Relaxed crystal structures

Gd4Mo4O11 (Pbam), relaxed in r2SCAN:
{"group": "Pbam", "cell": {"a": 10.813, "b": 16.009, "c": 5.688}, "sites": [["Gd", "4g", 0.0809, 0.0986, 0], ["Gd", "4g", 0.1856, 0.7767, 0], ["Gd", "4h", 0.0985, 0.2381, 0.5], ["Gd", "4h", 0.1198, 0.9232, 0.5], ["Mo", "4g", 0.0905, 0.4328, 0], ["Mo", "4h", 0.0816, 0.4412, 0.5], ["Mo", "8i", 0.1314, 0.5839, 0.2258], ["O", "4e", 0, 0, 0.255], ["O", "4g", 0.0394, 0.6629, 0], ["O", "4g", 0.2402, 0.5136, 0], ["O", "4h", 0.0486, 0.6507, 0.5], ["O", "4h", 0.2256, 0.5249, 0.5], ["O", "8i", 0.0397, 0.8266, 0.2533], ["O", "8i", 0.1836, 0.3655, 0.2586], ["O", "8i", 0.2289, 0.1729, 0.2383]]}

Bi2FeO6 (P21/m), relaxed in r2SCAN:
{"group": "P2_1/m", "cell": {"a": 5.693, "b": 5.716, "c": 7.906, "beta": 102.52}, "sites": [["Bi", "2e", 0.0468, 0.25, 0.1563], ["Bi", "2e", 0.4532, 0.25, 0.8404], ["Fe", "2e", 0.6959, 0.25, 0.4513], ["O", "2e", 0.4042, 0.25, 0.382], ["O", "2e", 0.7677, 0.25, 0.664], ["O", "4f", 0.1987, 0.5259, 0.64], ["O", "4f", 0.2503, 0.0042, 0.011]]}

Bi2FeO6 (P-1), relaxed in r2SCAN:
{"group": "P-1", "cell": {"a": 5.76, "b": 6.041, "c": 8.201, "alpha": 104.02, "beta": 100.99, "gamma": 87.9}, "sites": [["Bi", "2i", 0.0918, 0.2407, 0.1706], ["Bi", "2i", 0.5037, 0.2723, 0.8166], ["Fe", "2i", 0.7073, 0.255, 0.4287], ["O", "2i", 0.4326, 0.1555, 0.3679], ["O", "2i", 0.7675, 0.337, 0.6397], ["O", "2i", 0.7459, 0.463, 0.3399], ["O", "2i", 0.8717, 0.0493, 0.3446], ["O", "2i", 0.2048, -0.1004, 0.0492], ["O", "2i", 0.3144, 0.406, 0.0409]]}

La2FeO6 (P-1), relaxed in r2SCAN:
{"group": "P-1", "cell": {"a": 5.841, "b": 5.844, "c": 8.106, "alpha": 98.65, "beta": 102.05, "gamma": 90.09}, "sites": [["La", "2i", 0.0462, 0.2847, 0.1579], ["La", "2i", 0.4572, 0.2166, 0.8422], ["Fe", "2i", 0.7015, 0.2698, 0.4445], ["O", "2i", 0.432, 0.1729, 0.3631], ["O", "2i", 0.7552, 0.3218, 0.6541], ["O", "2i", 0.7583, 0.4974, 0.362], ["O", "2i", 0.8626, 0.0688, 0.3671], ["O", "2i", 0.2493, -0.0048, 0.0013], ["O", "2i", 0.2501, 0.4937, -0.0008]]}

GdV2O4 (I41/amd), relaxed in r2SCAN:
{"group": "I4_1/amd", "origin": 2, "cell": {"a": 6.807, "c": 6.905}, "sites": [["Gd", "4a", 0, 0.75, 0.125], ["V", "8d", 0, 0, 0.5], ["O", "16h", 0, 0.0679, 0.2111]]}

GdV2O4 (Pnma), relaxed in r2SCAN:
{"group": "Pnma", "cell": {"a": 9.246, "b": 3.086, "c": 10.716}, "sites": [["Gd", "4c", 0.7543, 0.25, 0.6564], ["V", "4c", 0.4188, 0.25, 0.1029], ["V", "4c", 0.4355, 0.25, 0.614], ["O", "4c", 0.2114, 0.25, 0.173], ["O", "4c", 0.1227, 0.25, 0.472], ["O", "4c", 0.5222, 0.25, 0.7855], ["O", "4c", 0.4134, 0.25, 0.4221]]}

GdV2O4 (Pnma), relaxed in HSE06:
{"group": "Pnma", "cell": {"a": 9.199, "b": 3.099, "c": 10.814}, "sites": [["Gd", "4c", 0.7502, 0.25, 0.6558], ["V", "4c", 0.4203, 0.25, 0.1044], ["V", "4c", 0.432, 0.25, 0.6134], ["O", "4c", 0.2219, 0.25, 0.1758], ["O", "4c", 0.1199, 0.25, 0.4747], ["O", "4c", 0.5173, 0.25, 0.7922], ["O", "4c", 0.4118, 0.25, 0.4186]]}

GdV2O4 (I41/amd), relaxed in HSE06:
{"group": "I4_1/amd", "origin": 2, "cell": {"a": 6.785, "c": 6.957}, "sites": [["Gd", "4a", 0, 0.75, 0.125], ["V", "8d", 0, 0, 0.5], ["O", "16h", 0, 0.0667, 0.2129]]}

GdSbTe3 (R3m), relaxed in r2SCAN:
{"group": "R3m", "cell": {"a": 4.366, "c": 31.703}, "sites": [["Gd", "3a", 0, 0, 0], ["Sb", "3a", 0, 0, 0.2047], ["Te", "3a", 0, 0, 0.3855], ["Te", "3a", 0, 0, 0.6041], ["Te", "3a", 0, 0, 0.8205]]}
